Relaxed point defects in WB (I41/amd)

Each is one defect in a periodic cell, named by the atoms that it adds and removes. Nearby atoms may have rearranged, and its site needn't be the most stable one. Unless it was free, the lattice is the bulk crystal's, which may come from another functional.

Cu in place of one W atom (B36CuW35), relaxed in r2SCAN:
72
Lattice="9.3879 0 0 0 9.3879 0 -4.694 -4.694 8.4454" pbc="T T T"
B 1.55 2.333 0.548
B 7.838 2.333 0.548
B 4.694 2.355 0.51
B 1.581 5.476 0.506
B 4.694 5.476 0.537
B 7.807 5.476 0.506
B 1.55 8.62 0.548
B 4.694 8.598 0.51
B 7.838 8.62 0.548
W 3.151 0.782 1.204
W 6.237 0.782 1.204
W 3.134 3.911 1.208
W 6.254 3.911 1.208
W 0 3.959 1.206
W 0 6.994 1.206
W 3.134 7.042 1.208
W 6.254 7.042 1.208
Cu 0 0.782 1.26
W -1.565 -0.786 3.003
W 1.565 -0.786 3.003
W 4.694 -0.795 3.01
W -1.565 2.351 3.003
W 1.565 2.351 3.003
W 4.694 2.36 3.01
W -1.575 5.476 3.012
W 1.575 5.476 3.012
W 4.694 5.476 3.027
B 0 0.782 3.693
B 3.124 0.782 3.685
B 6.264 0.782 3.685
B 0 3.91 3.683
B 3.121 3.901 3.697
B 6.267 3.901 3.697
B 0 7.043 3.683
B 3.121 7.051 3.697
B 6.267 7.051 3.697
B -1.561 -2.34 4.741
B 1.561 -2.34 4.741
B -1.561 0.782 4.725
B 1.561 0.782 4.725
B 4.694 0.782 4.735
B -1.561 3.904 4.741
B 1.561 3.904 4.741
B 4.694 -2.355 4.754
B 4.694 3.919 4.754
W 0 -0.795 5.443
W 3.137 -0.781 5.439
W 6.251 -0.781 5.439
W 3.137 2.345 5.439
W 6.251 2.345 5.439
W 0 2.36 5.443
W 0 5.476 5.437
W 3.107 5.476 5.454
W 6.281 5.476 5.454
W 4.694 -2.36 7.245
W -1.57 -2.334 7.219
W 1.57 -2.334 7.219
W -1.562 0.782 7.225
W 1.562 0.782 7.225
W 4.694 0.782 7.207
W -1.57 3.898 7.219
W 1.57 3.898 7.219
W 4.694 3.925 7.245
B 0 -3.912 7.898
B -3.134 -0.79 7.928
B 0 -0.782 7.914
B 3.134 -0.79 7.928
B 0 2.346 7.914
B -3.134 2.355 7.928
B 3.134 2.355 7.928
B -3.141 -3.912 7.974
B 3.141 -3.912 7.974

Cu in place of one B atom (B35CuW36), relaxed in r2SCAN:
72
Lattice="9.3879 0 0 0 9.3879 0 -4.694 -4.694 8.4454" pbc="T T T"
B 4.694 2.348 0.522
B 1.569 2.352 0.526
B 7.819 2.352 0.526
B 1.56 5.476 0.528
B 4.694 5.476 0.495
B 7.828 5.476 0.528
B 1.569 8.6 0.526
B 4.694 8.605 0.522
B 7.819 8.6 0.526
W 0 0.782 1.161
W 3.131 0.782 1.218
W 6.257 0.782 1.218
W 0 3.902 1.225
W 3.142 3.924 1.201
W 6.246 3.924 1.201
W 3.142 7.029 1.201
W 6.246 7.029 1.201
W 0 7.051 1.225
W 1.66 -0.855 2.977
W 7.728 -0.855 2.977
W 4.694 -0.787 3.009
W 1.66 2.419 2.977
W 4.694 2.352 3.009
W 7.728 2.419 2.977
W -1.57 5.476 3.007
W 1.57 5.476 3.007
W 4.694 5.476 2.991
Cu 0 0.782 3.634
B 3.133 0.782 3.699
B 6.255 0.782 3.699
B 0 3.899 3.68
B 3.148 3.928 3.709
B 6.24 3.928 3.709
B 3.148 7.025 3.709
B 6.24 7.025 3.709
B 0 7.054 3.68
B 4.694 -2.354 4.749
B 4.694 3.919 4.749
B -1.57 -2.355 4.752
B 1.57 -2.355 4.752
B -1.626 0.782 4.804
B 1.626 0.782 4.804
B 4.694 0.782 4.756
B -1.57 3.92 4.752
B 1.57 3.92 4.752
W 3.138 -0.793 5.448
W 6.25 -0.793 5.448
W 3.138 2.358 5.448
W 6.25 2.358 5.448
W 0 5.476 5.445
W 3.136 5.476 5.446
W 6.252 5.476 5.446
W 0 -0.847 5.486
W 0 2.411 5.486
W -1.566 -2.353 7.234
W 1.566 -2.353 7.234
W 4.694 -2.343 7.231
W -1.578 0.782 7.222
W 1.578 0.782 7.222
W 4.694 0.782 7.239
W -1.566 3.918 7.234
W 1.566 3.918 7.234
W 4.694 3.907 7.231
B -3.128 -3.912 7.92
B 0 -3.912 7.927
B 3.128 -3.912 7.92
B -3.132 -0.783 7.922
B 0 -0.78 7.91
B 3.132 -0.783 7.922
B -3.132 2.348 7.922
B 0 2.344 7.91
B 3.132 2.348 7.922

Al in place of one W atom (AlB36W35), relaxed in r2SCAN:
72
Lattice="9.3879 0 0 0 9.3879 0 -4.694 -4.694 8.4454" pbc="T T T"
B 1.554 2.33 0.549
B 7.834 2.33 0.549
B 4.694 2.357 0.512
B 1.579 5.476 0.507
B 4.694 5.476 0.54
B 7.809 5.476 0.507
B 1.554 8.623 0.549
B 4.694 8.595 0.512
B 7.834 8.623 0.549
W 3.16 0.782 1.197
W 6.228 0.782 1.197
W 3.133 3.909 1.213
W 6.255 3.909 1.213
W 0 3.964 1.201
W 0 6.988 1.201
W 3.133 7.043 1.213
W 6.255 7.043 1.213
Al 0 0.782 1.31
W -1.554 -0.777 2.993
W 1.554 -0.777 2.993
W 4.694 -0.795 3.006
W -1.554 2.341 2.993
W 1.554 2.341 2.993
W 4.694 2.359 3.006
W -1.575 5.476 3.006
W 1.575 5.476 3.006
W 4.694 5.476 3.029
B 0 0.782 3.7
B 3.121 0.782 3.68
B 6.267 0.782 3.68
B 0 3.908 3.682
B 3.124 3.904 3.697
B 6.264 3.904 3.697
B 0 7.044 3.682
B 3.124 7.048 3.697
B 6.264 7.048 3.697
B -1.564 -2.342 4.741
B 1.564 -2.342 4.741
B -1.566 0.782 4.728
B 1.566 0.782 4.728
B 4.694 0.782 4.732
B -1.564 3.907 4.741
B 1.564 3.907 4.741
B 4.694 -2.35 4.763
B 4.694 3.915 4.763
W 0 -0.795 5.438
W 3.137 -0.776 5.437
W 6.251 -0.776 5.437
W 3.137 2.34 5.437
W 6.251 2.34 5.437
W 0 2.359 5.438
W 0 5.476 5.427
W 3.114 5.476 5.455
W 6.274 5.476 5.455
W -1.566 -2.333 7.219
W 1.566 -2.333 7.219
W -1.56 0.782 7.23
W 1.56 0.782 7.23
W 4.694 0.782 7.205
W -1.566 3.898 7.219
W 1.566 3.898 7.219
W 4.694 -2.369 7.259
W 4.694 3.933 7.259
B 0 -3.912 7.889
B -3.134 -0.792 7.925
B 0 -0.78 7.916
B 3.134 -0.792 7.925
B 0 2.345 7.916
B -3.134 2.356 7.925
B 3.134 2.356 7.925
B -3.132 -3.912 7.972
B 3.132 -3.912 7.972

Al in place of one B atom (AlB35W36), relaxed in r2SCAN:
72
Lattice="9.3879 0 0 0 9.3879 0 -4.694 -4.694 8.4454" pbc="T T T"
B 1.569 2.351 0.53
B 4.694 2.353 0.517
B 7.819 2.351 0.53
B 1.56 5.476 0.531
B 4.694 5.476 0.501
B 7.828 5.476 0.531
B 1.569 8.602 0.53
B 4.694 8.599 0.517
B 7.819 8.602 0.53
W 0 0.782 1.124
W 3.14 0.782 1.212
W 6.248 0.782 1.212
W 0 3.904 1.22
W 3.145 3.928 1.201
W 6.243 3.928 1.201
W 0 7.048 1.22
W 3.145 7.025 1.201
W 6.243 7.025 1.201
W 1.679 -0.854 2.984
W 7.709 -0.854 2.984
W 4.694 -0.787 3.009
W 1.679 2.419 2.984
W 4.694 2.352 3.009
W 7.709 2.419 2.984
W -1.568 5.476 3.012
W 1.568 5.476 3.012
W 4.694 5.476 2.99
Al 0 0.782 3.581
B 3.153 0.782 3.701
B 6.235 0.782 3.701
B 0 3.903 3.686
B 3.153 3.936 3.716
B 6.235 3.936 3.716
B 3.153 7.017 3.716
B 6.235 7.017 3.716
B 0 7.05 3.686
B 4.694 -2.363 4.752
B -1.568 -2.35 4.754
B 1.568 -2.35 4.754
B -1.654 0.782 4.827
B 1.654 0.782 4.827
B 4.694 0.782 4.763
B -1.568 3.914 4.754
B 1.568 3.914 4.754
B 4.694 3.927 4.752
W 3.147 -0.8 5.45
W 6.241 -0.8 5.45
W 3.147 2.365 5.45
W 6.241 2.365 5.45
W 0 5.476 5.443
W 3.133 5.476 5.449
W 6.255 5.476 5.449
W 0 -0.815 5.471
W 0 2.38 5.471
W -1.567 -2.35 7.234
W 1.567 -2.35 7.234
W 4.694 -2.339 7.223
W -1.58 0.782 7.232
W 1.58 0.782 7.232
W 4.694 0.782 7.243
W -1.567 3.915 7.234
W 1.567 3.915 7.234
W 4.694 3.904 7.223
B -3.118 -3.912 7.902
B 0 -3.912 7.919
B 3.118 -3.912 7.902
B -3.132 -0.785 7.923
B 0 -0.776 7.908
B 3.132 -0.785 7.923
B -3.132 2.35 7.923
B 0 2.341 7.908
B 3.132 2.35 7.923

Ir in place of one W atom (B36IrW35), relaxed in r2SCAN:
72
Lattice="9.3879 0 0 0 9.3879 0 -4.694 -4.694 8.4454" pbc="T T T"
B 1.559 2.36 0.545
B 4.694 2.356 0.524
B 7.829 2.36 0.545
B 1.579 5.476 0.519
B 4.694 5.476 0.531
B 7.809 5.476 0.519
B 1.559 8.592 0.545
B 4.694 8.596 0.524
B 7.829 8.592 0.545
Ir 0 0.782 1.074
W 3.162 0.782 1.214
W 6.226 0.782 1.214
W 3.137 3.921 1.215
W 6.251 3.921 1.215
W 0 3.974 1.22
W 0 6.979 1.22
W 3.137 7.031 1.215
W 6.251 7.031 1.215
W -1.553 -0.781 3.011
W 1.553 -0.781 3.011
W 4.694 -0.788 3.015
W -1.553 2.345 3.011
W 1.553 2.345 3.011
W 4.694 2.353 3.015
W -1.571 5.476 3.02
W 1.571 5.476 3.02
W 4.694 5.476 3.015
B 0 0.782 3.742
B 3.124 0.782 3.684
B 6.264 0.782 3.684
B 0 3.915 3.693
B 3.119 3.9 3.692
B 6.269 3.9 3.692
B 0 7.038 3.693
B 3.119 7.053 3.692
B 6.269 7.053 3.692
B -1.562 -2.342 4.75
B 1.562 -2.342 4.75
B 4.694 -2.349 4.745
B 4.694 0.782 4.746
B -1.562 3.907 4.75
B 1.562 3.907 4.75
B 4.694 3.914 4.745
B -1.56 0.782 4.753
B 1.56 0.782 4.753
W 3.132 -0.785 5.439
W 6.256 -0.785 5.439
W 3.132 2.35 5.439
W 6.256 2.35 5.439
W 0 5.476 5.448
W 3.127 5.476 5.445
W 6.261 5.476 5.445
W 0 -0.793 5.455
W 0 2.358 5.455
W -1.569 -2.344 7.233
W 1.569 -2.344 7.233
W 4.694 -2.315 7.206
W -1.564 0.782 7.225
W 1.564 0.782 7.225
W 4.694 0.782 7.221
W -1.569 3.908 7.233
W 1.569 3.908 7.233
W 4.694 3.88 7.206
B -3.127 -3.912 7.904
B 0 -3.912 7.911
B 3.127 -3.912 7.904
B -3.131 -0.781 7.931
B 0 -0.78 7.917
B 3.131 -0.781 7.931
B -3.131 2.345 7.931
B 0 2.345 7.917
B 3.131 2.345 7.931

Ir in place of one B atom (B35IrW36), relaxed in r2SCAN:
72
Lattice="9.3879 0 0 0 9.3879 0 -4.694 -4.694 8.4454" pbc="T T T"
B 4.698 2.347 0.524
B 1.572 2.361 0.533
B 7.823 2.361 0.533
B 1.564 5.478 0.517
B 4.697 5.478 0.464
B 7.831 5.478 0.517
B 1.572 8.595 0.533
B 4.697 8.609 0.524
B 7.823 8.595 0.533
W 0.003 0.784 1.148
W 3.133 0.784 1.23
W 6.262 0.784 1.23
W 0.004 3.914 1.221
W 3.157 3.942 1.176
W 6.238 3.942 1.176
W 0.003 7.043 1.222
W 3.157 7.015 1.176
W 6.238 7.015 1.175
W 1.716 -0.918 2.957
W 7.679 -0.918 2.957
W 4.697 -0.8 3.011
W 4.697 2.369 3.012
W 1.716 2.486 2.956
W 7.679 2.486 2.957
W -1.585 5.478 3.004
W 1.592 5.478 3.004
W 4.697 5.478 2.985
Ir 0.003 0.784 3.667
B 3.147 0.784 3.704
B 6.248 0.784 3.704
B 0.003 3.931 3.661
B 3.17 3.951 3.726
B 6.225 3.951 3.726
B 0.004 7.025 3.661
B 3.17 7.006 3.726
B 6.225 7.006 3.726
B 4.697 0.784 4.749
B -1.582 -2.367 4.752
B 1.589 -2.367 4.752
B 4.697 -2.362 4.758
B -1.582 3.936 4.752
B 1.589 3.936 4.752
B 4.698 3.931 4.758
B -1.654 0.784 4.856
B 1.66 0.784 4.856
W 0.004 5.478 5.443
W 0.003 -0.948 5.52
W 3.154 -0.798 5.451
W 6.241 -0.798 5.451
W 3.154 2.367 5.451
W 6.241 2.367 5.451
W 0.004 2.517 5.52
W 3.151 5.478 5.461
W 6.244 5.478 5.461
W -1.572 -2.359 7.242
W 1.579 -2.359 7.242
W 4.697 -2.335 7.238
W -1.578 0.784 7.21
W 1.584 0.784 7.21
W 4.697 0.784 7.232
W -1.572 3.927 7.242
W 1.579 3.928 7.242
W 4.698 3.904 7.238
B -3.133 -3.91 7.93
B 0.003 -3.91 7.941
B 3.14 -3.91 7.93
B -3.127 -0.777 7.916
B 0.003 -0.783 7.895
B 3.134 -0.777 7.917
B -3.127 2.346 7.917
B 3.134 2.346 7.917
B 0.003 2.352 7.894

Li in place of one W atom (B36LiW35), relaxed in r2SCAN:
72
Lattice="9.3879 0 0 0 9.3879 0 -4.694 -4.694 8.4454" pbc="T T T"
B 1.546 2.328 0.544
B 7.849 2.327 0.544
B 4.697 2.353 0.516
B 1.58 5.478 0.51
B 4.697 5.478 0.54
B 7.814 5.478 0.51
B 1.546 8.629 0.544
B 4.697 8.604 0.516
B 7.849 8.629 0.544
W 3.138 0.784 1.204
W 6.257 0.784 1.204
W 0.003 3.945 1.206
W 3.136 3.91 1.21
W 6.259 3.91 1.21
W 0.003 7.011 1.206
W 3.136 7.047 1.21
W 6.259 7.047 1.21
Li 0.004 0.785 1.272
W -1.557 -0.781 3
W 1.563 -0.781 3
W 4.697 -0.791 3.01
W -1.557 2.35 3
W 1.563 2.35 3
W 4.697 2.359 3.01
W -1.569 5.478 3.011
W 1.576 5.478 3.011
W 4.697 5.478 3.029
B 0.003 0.784 3.678
B 3.125 0.784 3.686
B 6.27 0.784 3.686
B 0.003 3.91 3.685
B 3.123 3.902 3.697
B 6.271 3.902 3.697
B 0.003 7.047 3.685
B 3.123 7.054 3.697
B 6.271 7.054 3.697
B -1.558 -2.338 4.741
B 1.565 -2.338 4.741
B -1.558 0.784 4.723
B 1.565 0.784 4.723
B 4.697 0.784 4.736
B -1.558 3.906 4.741
B 1.565 3.906 4.74
B 4.697 -2.351 4.757
B 4.697 3.919 4.757
W 0.003 -0.791 5.441
W 3.14 -0.777 5.441
W 6.255 -0.777 5.441
W 3.139 2.346 5.441
W 6.255 2.346 5.441
W 0.004 2.359 5.441
W 0.004 5.478 5.438
W 3.113 5.478 5.455
W 6.282 5.478 5.455
W -1.564 -2.333 7.219
W 1.571 -2.333 7.219
W -1.559 0.784 7.227
W 1.565 0.784 7.227
W 4.697 0.784 7.211
W -1.564 3.902 7.219
W 1.571 3.902 7.219
W 4.697 -2.367 7.252
W 4.697 3.935 7.252
B 0.004 -3.91 7.905
B -3.131 -0.793 7.929
B 0.003 -0.781 7.916
B 3.138 -0.793 7.929
B 0.003 2.349 7.916
B -3.131 2.362 7.929
B 3.138 2.362 7.929
B -3.151 -3.91 7.996
B 3.158 -3.91 7.996

Li in place of one B atom (B35LiW36), relaxed in r2SCAN:
72
Lattice="9.3879 0 0 0 9.3879 0 -4.694 -4.694 8.4454" pbc="T T T"
B 1.568 2.348 0.523
B 4.694 2.349 0.523
B 7.82 2.348 0.523
B 1.56 5.476 0.535
B 4.694 5.476 0.521
B 7.828 5.476 0.535
B 1.568 8.605 0.523
B 4.694 8.604 0.523
B 7.82 8.605 0.523
W 0 0.782 1.173
W 3.13 0.782 1.215
W 6.258 0.782 1.215
W 0 3.895 1.224
W 3.132 3.914 1.215
W 6.255 3.914 1.215
W 3.132 7.039 1.215
W 6.255 7.039 1.215
W 0 7.057 1.224
W -1.614 -0.803 2.991
W 1.614 -0.803 2.991
W 4.694 -0.777 3.008
W 4.694 2.342 3.008
W -1.614 2.368 2.991
W 1.614 2.368 2.991
W -1.559 5.476 3.011
W 1.559 5.476 3.011
W 4.694 5.476 3.002
Li 0 0.782 3.632
B 3.129 0.782 3.699
B 6.259 0.782 3.699
B 0 3.882 3.691
B 3.133 3.915 3.698
B 6.255 3.915 3.698
B 3.133 7.037 3.698
B 6.255 7.037 3.698
B 0 7.071 3.691
B 4.694 -2.351 4.744
B 4.694 3.915 4.744
B -1.563 -2.342 4.751
B 1.563 -2.342 4.751
B -1.6 0.782 4.778
B 1.6 0.782 4.778
B 4.694 0.782 4.756
B -1.563 3.907 4.751
B 1.563 3.907 4.751
W 3.134 -0.788 5.446
W 6.254 -0.788 5.446
W 3.134 2.353 5.446
W 6.254 2.353 5.446
W 0 5.476 5.441
W 3.129 5.476 5.441
W 6.259 5.476 5.441
W 0 -0.784 5.458
W 0 2.348 5.458
W -1.563 -2.347 7.23
W 1.563 -2.347 7.23
W 4.694 -2.345 7.226
W -1.571 0.782 7.233
W 1.571 0.782 7.233
W 4.694 0.782 7.242
W -1.563 3.912 7.23
W 1.563 3.912 7.23
W 4.694 3.91 7.226
B -3.122 -3.912 7.91
B 0 -3.912 7.919
B 3.122 -3.912 7.91
B -3.132 -0.784 7.924
B 0 -0.777 7.924
B 3.132 -0.784 7.924
B -3.132 2.349 7.924
B 0 2.342 7.924
B 3.132 2.349 7.924

Ti in place of one W atom (B36TiW35), relaxed in r2SCAN:
72
Lattice="9.3879 0 0 0 9.3879 0 -4.694 -4.694 8.4454" pbc="T T T"
B 1.555 2.335 0.535
B 4.694 2.349 0.524
B 7.832 2.335 0.535
B 1.569 5.476 0.52
B 4.694 5.476 0.533
B 7.819 5.476 0.52
B 1.555 8.617 0.535
B 4.694 8.603 0.524
B 7.832 8.617 0.535
Ti 0 0.782 1.242
W 3.136 0.782 1.208
W 6.252 0.782 1.208
W 0 3.931 1.21
W 3.129 3.909 1.216
W 6.259 3.909 1.216
W 0 7.022 1.21
W 3.129 7.043 1.216
W 6.259 7.043 1.216
W -1.557 -0.777 3
W 1.557 -0.777 3
W 4.694 -0.787 3.005
W -1.557 2.342 3
W 1.557 2.342 3
W 4.694 2.351 3.005
W -1.569 5.476 3.005
W 1.569 5.476 3.005
W 4.694 5.476 3.016
B 0 0.782 3.695
B 3.124 0.782 3.688
B 6.264 0.782 3.688
B 0 3.909 3.69
B 3.127 3.908 3.696
B 6.261 3.908 3.696
B 0 7.043 3.69
B 3.127 7.045 3.696
B 6.261 7.045 3.696
B -1.565 -2.345 4.746
B 1.565 -2.345 4.746
B -1.565 0.782 4.742
B 1.565 0.782 4.742
B 4.694 0.782 4.741
B -1.565 3.91 4.746
B 1.565 3.91 4.746
B 4.694 -2.346 4.754
B 4.694 3.911 4.754
W 0 -0.788 5.438
W 3.133 -0.779 5.438
W 6.255 -0.779 5.438
W 3.133 2.343 5.438
W 6.255 2.343 5.438
W 0 2.353 5.438
W 0 5.476 5.432
W 3.124 5.476 5.445
W 6.264 5.476 5.445
W 4.694 -2.357 7.242
W -1.563 -2.344 7.225
W 1.563 -2.344 7.225
W -1.564 0.782 7.232
W 1.564 0.782 7.232
W 4.694 0.782 7.22
W -1.563 3.908 7.225
W 1.563 3.908 7.225
W 4.694 3.922 7.242
B 0 -3.912 7.908
B -3.131 -0.789 7.921
B 0 -0.781 7.918
B 3.131 -0.789 7.921
B 0 2.346 7.918
B -3.131 2.354 7.921
B 3.131 2.354 7.921
B -3.135 -3.912 7.951
B 3.135 -3.912 7.951

Ti in place of one B atom (B35TiW36), relaxed in r2SCAN:
72
Lattice="9.3879 0 0 0 9.3879 0 -4.694 -4.694 8.4454" pbc="T T T"
B 1.576 2.356 0.522
B 4.694 2.354 0.514
B 7.812 2.356 0.522
B 1.553 5.476 0.543
B 4.694 5.476 0.504
B 7.834 5.476 0.543
B 1.576 8.597 0.522
B 4.694 8.599 0.514
B 7.812 8.597 0.522
W 0 0.782 1.071
W 3.141 0.782 1.211
W 6.246 0.782 1.211
W 0 3.888 1.223
W 3.147 3.934 1.192
W 6.24 3.934 1.192
W 3.147 7.019 1.192
W 6.24 7.019 1.192
W 0 7.064 1.223
W 1.71 -0.858 2.988
W 7.678 -0.858 2.988
W 4.694 -0.779 3.009
W 4.694 2.343 3.009
W 1.71 2.423 2.988
W 7.678 2.423 2.988
W -1.559 5.476 3.022
W 1.559 5.476 3.022
W 4.694 5.476 2.994
Ti 0 0.782 3.491
B 3.166 0.782 3.716
B 6.222 0.782 3.716
B 0 3.881 3.688
B 3.157 3.945 3.717
B 6.231 3.945 3.717
B 3.157 7.008 3.717
B 6.231 7.008 3.717
B 0 7.071 3.688
B 4.694 -2.368 4.742
B 4.694 3.932 4.742
B -1.568 -2.343 4.758
B 1.568 -2.343 4.758
B 4.694 0.782 4.762
B -1.568 3.908 4.758
B 1.568 3.908 4.758
B -1.678 0.782 4.866
B 1.678 0.782 4.866
W 0 5.476 5.436
W 0 -0.803 5.473
W 3.161 -0.807 5.457
W 6.227 -0.807 5.457
W 0 2.367 5.473
W 3.161 2.372 5.457
W 6.227 2.372 5.457
W 3.135 5.476 5.455
W 6.253 5.476 5.455
W -1.564 -2.348 7.231
W 1.564 -2.348 7.231
W 4.694 -2.34 7.216
W -1.585 0.782 7.238
W 1.585 0.782 7.238
W -1.564 3.913 7.231
W 1.564 3.913 7.231
W 4.694 3.904 7.216
W 4.694 0.782 7.253
B -3.1 -3.912 7.887
B 0 -3.912 7.917
B 3.1 -3.912 7.887
B -3.134 -0.786 7.93
B 0 -0.776 7.912
B 3.134 -0.786 7.93
B 0 2.341 7.912
B -3.134 2.351 7.93
B 3.134 2.351 7.93

Pd in place of one W atom (B36PdW35), relaxed in r2SCAN:
72
Lattice="9.3879 0 0 0 9.3879 0 -4.694 -4.694 8.4454" pbc="T T T"
B 1.571 2.359 0.538
B 4.694 2.357 0.514
B 7.817 2.359 0.538
B 1.581 5.476 0.512
B 4.694 5.476 0.533
B 7.807 5.476 0.512
B 1.571 8.593 0.538
B 4.694 8.596 0.514
B 7.817 8.593 0.538
Pd 0 0.782 1.187
W 3.164 0.782 1.209
W 6.224 0.782 1.209
W 3.138 3.919 1.211
W 6.25 3.919 1.211
W 0 3.971 1.215
W 0 6.982 1.215
W 3.138 7.033 1.211
W 6.25 7.033 1.211
W -1.571 -0.792 3.016
W 1.571 -0.792 3.016
W 4.694 -0.794 3.014
W -1.571 2.356 3.016
W 1.571 2.356 3.016
W 4.694 2.359 3.014
W -1.576 5.476 3.017
W 1.576 5.476 3.017
W 4.694 5.476 3.024
B 0 0.782 3.735
B 3.126 0.782 3.686
B 6.262 0.782 3.686
B 0 3.913 3.687
B 3.121 3.902 3.698
B 6.267 3.902 3.698
B 0 7.04 3.687
B 3.121 7.051 3.698
B 6.267 7.051 3.698
B 4.694 -2.356 4.748
B -1.561 -2.341 4.747
B 1.561 -2.341 4.747
B -1.562 0.782 4.74
B 1.562 0.782 4.74
B 4.694 0.782 4.74
B -1.561 3.906 4.747
B 1.561 3.906 4.747
B 4.694 3.921 4.748
W 3.137 -0.784 5.44
W 6.251 -0.784 5.44
W 3.137 2.348 5.44
W 6.251 2.348 5.44
W 0 5.476 5.441
W 0 -0.796 5.451
W 0 2.361 5.451
W 3.11 5.476 5.45
W 6.277 5.476 5.45
W -1.566 -2.333 7.222
W 1.566 -2.333 7.222
W 4.694 -2.336 7.223
W -1.563 0.782 7.225
W 1.563 0.782 7.225
W 4.694 0.782 7.215
W -1.566 3.898 7.222
W 1.566 3.898 7.222
W 4.694 3.9 7.223
B -3.118 -3.912 7.921
B 0 -3.912 7.901
B 3.118 -3.912 7.921
B -3.132 -0.783 7.929
B 0 -0.778 7.915
B 3.132 -0.783 7.929
B -3.132 2.347 7.929
B 0 2.343 7.915
B 3.132 2.347 7.929

Pd in place of one B atom (B35PdW36), relaxed in r2SCAN:
72
Lattice="9.3879 0 0 0 9.3879 0 -4.694 -4.694 8.4454" pbc="T T T"
B 4.694 2.346 0.522
B 1.571 2.358 0.526
B 7.817 2.358 0.526
B 1.558 5.476 0.523
B 4.694 5.476 0.472
B 7.83 5.476 0.523
B 1.571 8.595 0.526
B 4.694 8.606 0.522
B 7.817 8.595 0.526
W 0 0.782 1.126
W 3.129 0.782 1.224
W 6.259 0.782 1.224
W 0 3.901 1.224
W 3.15 3.935 1.184
W 6.238 3.935 1.184
W 3.15 7.018 1.184
W 6.238 7.018 1.184
W 0 7.051 1.224
W 1.715 -0.909 2.956
W 7.673 -0.909 2.956
W 4.694 -0.794 3.014
W 4.694 2.359 3.014
W 1.715 2.474 2.956
W 7.673 2.474 2.956
W -1.579 5.476 3.005
W 1.579 5.476 3.005
W 4.694 5.476 2.981
Pd 0 0.782 3.64
B 3.133 0.782 3.701
B 6.255 0.782 3.701
B 0 3.905 3.664
B 3.162 3.944 3.72
B 6.226 3.944 3.72
B 0 7.047 3.664
B 3.162 7.008 3.72
B 6.226 7.008 3.72
B -1.578 -2.365 4.75
B 1.578 -2.365 4.75
B 4.694 -2.363 4.751
B 4.694 0.782 4.756
B -1.578 3.929 4.75
B 1.578 3.929 4.75
B 4.694 3.928 4.751
B -1.664 0.782 4.858
B 1.664 0.782 4.858
W 0 5.476 5.445
W 0 -0.916 5.52
W 3.145 -0.802 5.451
W 6.243 -0.802 5.451
W 3.145 2.366 5.451
W 6.243 2.366 5.451
W 0 2.48 5.52
W 3.143 5.476 5.454
W 6.245 5.476 5.454
W -1.57 -2.36 7.238
W 1.57 -2.36 7.238
W 4.694 -2.339 7.232
W -1.584 0.782 7.216
W 1.584 0.782 7.216
W 4.694 0.782 7.238
W -1.57 3.924 7.238
W 1.57 3.924 7.238
W 4.694 3.904 7.232
B -3.131 -3.912 7.923
B 0 -3.912 7.939
B 3.131 -3.912 7.923
B -3.131 -0.781 7.919
B 0 -0.782 7.901
B 3.131 -0.781 7.919
B -3.131 2.346 7.919
B 0 2.346 7.901
B 3.131 2.346 7.919

P in place of one W atom (B36PW35), relaxed in r2SCAN:
72
Lattice="9.3879 0 0 0 9.3879 0 -4.694 -4.694 8.4454" pbc="T T T"
B 1.54 2.322 0.531
B 7.847 2.322 0.531
B 4.694 2.367 0.499
B 1.591 5.476 0.492
B 4.694 5.476 0.547
B 7.797 5.476 0.492
B 1.54 8.631 0.531
B 4.694 8.586 0.499
B 7.847 8.631 0.531
W 3.192 0.782 1.174
W 6.196 0.782 1.174
W 3.129 3.906 1.204
W 6.259 3.906 1.204
W 0 3.993 1.179
W 0 6.96 1.179
W 3.129 7.047 1.204
W 6.259 7.047 1.204
P 0 0.782 1.829
W -1.543 -0.764 2.981
W 1.543 -0.764 2.981
W 4.694 -0.8 2.988
W -1.543 2.329 2.981
W 1.543 2.329 2.981
W 4.694 2.364 2.988
W -1.578 5.476 2.989
W 1.578 5.476 2.989
W 4.694 5.476 3.022
B 3.124 0.782 3.669
B 6.264 0.782 3.669
B 0 3.911 3.672
B 3.132 3.915 3.69
B 6.256 3.915 3.69
B 0 7.042 3.672
B 3.132 7.038 3.69
B 6.256 7.038 3.69
B 0 0.782 3.862
B 4.694 -2.357 4.75
B -1.566 -2.342 4.724
B 1.566 -2.342 4.724
B 4.694 0.782 4.713
B -1.566 3.906 4.724
B 1.566 3.906 4.724
B 4.694 3.922 4.75
B -1.581 0.782 4.772
B 1.581 0.782 4.772
W 3.143 -0.78 5.419
W 6.245 -0.78 5.419
W 3.143 2.344 5.419
W 6.245 2.344 5.419
W 0 5.476 5.407
W 0 -0.816 5.459
W 0 2.381 5.459
W 3.112 5.476 5.455
W 6.276 5.476 5.455
W 4.694 -2.366 7.249
W -1.566 -2.333 7.203
W 1.566 -2.333 7.203
W -1.553 0.782 7.225
W 1.553 0.782 7.225
W 4.694 0.782 7.186
W -1.566 3.898 7.203
W 1.566 3.898 7.203
W 4.694 3.931 7.249
B 0 -3.912 7.863
B -3.131 -0.793 7.908
B 0 -0.78 7.915
B 3.131 -0.793 7.908
B 0 2.345 7.915
B -3.131 2.357 7.908
B 3.131 2.357 7.908
B -3.155 -3.912 7.997
B 3.155 -3.912 7.997
